Relaxed structures: Si0.625Ge0.375/Si on Si0.625Ge0.375(001)

Each layer is strained to the substrate's lattice, and an alloy is one quasirandom cell.

A superlattice of the two layers (Ge16Si80), relaxed in r2SCAN:
96
Lattice="7.798 0 0 0 7.798 0 0 0 32.6083" pbc="T T T"
Si 0.003 0.006 0.704
Ge 3.897 0.004 0.713
Si 0.03 3.894 0.684
Ge 3.868 3.896 0.693
Si 1.917 0.003 2.081
Si 5.882 0.023 2.071
Si 1.916 3.896 2.09
Ge 5.882 3.873 2.07
Si 1.933 1.943 3.436
Si 1.932 5.855 3.425
Si 5.864 1.923 3.456
Ge 5.865 5.874 3.465
Si 0.003 1.94 4.819
Si 3.896 1.939 4.758
Si 0.039 5.855 4.833
Si 3.861 5.856 4.777
Ge 3.867 3.894 6.141
Ge 3.89 0.002 6.172
Si 0.028 3.9 6.154
Si 0.008 7.795 6.182
Si 1.923 0.023 7.545
Si 1.923 3.875 7.543
Ge 5.873 3.931 7.539
Si 5.873 7.768 7.541
Si 1.932 1.945 8.891
Ge 5.865 1.924 8.919
Ge 1.959 5.852 8.913
Si 5.839 5.875 8.942
Ge 0.04 1.943 10.35
Ge 3.86 1.942 10.287
Si 3.915 5.859 10.295
Ge 7.78 5.857 10.355
Si 0.029 3.897 11.726
Ge 3.869 3.924 11.695
Ge 3.89 7.776 11.726
Si 0.01 0.004 11.756
Si 5.87 0.026 13.091
Si 1.929 3.909 13.11
Ge 5.87 3.872 13.089
Si 1.929 7.789 13.12
Si 5.849 1.924 14.478
Si 1.948 1.95 14.451
Si 1.942 5.848 14.47
Ge 5.855 5.875 14.481
Si 0.006 1.945 15.813
Si 3.893 1.944 15.805
Si 0.027 5.852 15.846
Si 3.872 5.852 15.83
Si 0.01 0.006 17.173
Si 3.889 0.004 17.163
Si 0.005 3.892 17.165
Si 3.894 3.894 17.155
Si 1.953 0.006 18.519
Si 5.845 0.001 18.499
Si 1.953 3.893 18.508
Si 5.845 3.898 18.498
Si 5.847 1.95 19.846
Si 1.951 5.846 19.85
Si 5.848 5.848 19.845
Si 1.951 1.951 19.86
Si 3.902 1.95 21.197
Si 7.796 1.95 21.195
Si -0.001 5.848 21.192
Si 3.9 5.848 21.193
Si 3.9 -0.001 22.538
Si 7.797 -0.001 22.538
Si 3.901 3.9 22.539
Si 7.797 3.9 22.538
Si 1.95 0 23.882
Si 5.849 0 23.883
Si 1.95 3.899 23.882
Si 5.849 3.899 23.883
Si 1.951 1.95 25.227
Si 5.848 1.95 25.226
Si 1.951 5.848 25.226
Si 5.848 5.848 25.226
Si -0.001 1.95 26.569
Si 3.9 1.95 26.572
Si 3.901 5.848 26.571
Si 7.797 5.848 26.567
Si 3.902 -0.001 27.915
Si 0 3.9 27.912
Si 3.9 3.9 27.918
Si 7.796 7.797 27.909
Si 1.946 7.797 29.249
Si 5.853 0 29.262
Si 1.947 3.901 29.258
Si 5.852 3.899 29.262
Si 1.943 1.944 30.591
Si 5.857 1.95 30.609
Si 5.858 5.849 30.609
Si 1.941 5.854 30.6
Si 3.89 1.946 31.919
Si 3.896 5.853 31.927
Si 0.01 1.947 31.954
Si 0.005 5.852 31.964
